FeAu3F7 (Cmmm)

FeAu3F7 was derived from FeAg3F7 (Cmmm; itself a constructed crystal) by replacing Ag by Au.

VASP relaxed the cell in r2SCAN, with PBE PAW potentials (F, Fe, Au), a 520 eV cutoff, Gaussian smearing of 0.1 eV. A copy was also relaxed with PBEsol (GPAW).

Computing times, on virtual CPUs of a shared Intel Xeon server
Method | k-points | One run
r2SCAN (VASP) | 5×5×8 | not given
PBEsol (GPAW) | 5×5×8 | 3.6 min on 8 CPUs
OFR2 (VASP) | 5×5×8 | not given
TPSS (VASP) | 5×5×8 | not given
HSE06 (VASP) | 3×3×5 | not given
One run is the wall time to compute the 11-atom cell from scratch, at fixed geometry with those k-points, plus any analysis of its bands, orbitals and charges, which differs between methods.

The cell's proportions changed by 60% as it relaxed. A machine-learned potential finds that this structure, once disturbed, distorts and gains at least 8 meV per atom. r2SCAN often misses the gap of magnetic compounds like this one. Optical values are for the mean permittivity over polarisations, from direct transitions, broadened by 0.1 eV or more, and lack excitons, local fields and phonons. They have a k-mesh of their own (8×8×12), which can leave them a few per cent off. In tests on transparent crystals, the index at 589 nm was typically 11% too high in PBEsol and 6% too high in r2SCAN. Where d or f shells are partly filled, semilocal DFT can put their empty levels several eV too low, or make an insulator a metal, and the spectrum is then far off. The spins were started parallel, and another order may lie lower.

The crystal is orthorhombic (Cmmm). Its primitive cell in JSON:
{"lattice_angstrom": [[3.1988, 0.0, 7.2564], [3.1988, 0.0, -7.2564], [0.0, 3.85, 0.0]], "species": ["F", "F", "F", "F", "F", "F", "F", "Fe", "Au", "Au", "Au"], "fractional": [[0.5, 0.5, 0.5], [0.8376, 0.1624, 0.5], [0.1624, 0.8376, 0.5], [0.8163, 0.6417, 0.0], [0.1837, 0.3583, 0.0], [0.6417, 0.8163, 0.0], [0.3583, 0.1837, 0.0], [0.5, 0.5, 0.0], [0.0, 0.0, 0.0], [0.0, 0.5, 0.5], [0.5, 0.0, 0.5]]}

Formation energy (eV/atom): r2SCAN gives −1.329, PBEsol gives −0.984
Spin moment per atom (μB): r2SCAN gives 0.37, PBEsol gives 0.38
Volume per atom (Å³): r2SCAN gives 16.25, PBEsol gives 16.69
Reflectance at 589 nm (%): r2SCAN gives 8.7, PBEsol gives 9.8

It has no band gap in r2SCAN, and the states at the Fermi level are mainly Au d and Fe d. The machine-learned potential PET-OMat-S disagrees on the volume per atom, giving 18.82 Å³.

At 0 K, the machine-learned potential PET-OMat-S finds it unstable, with imaginary vibration in a supercell of 22 atoms (down to 35i cm⁻¹).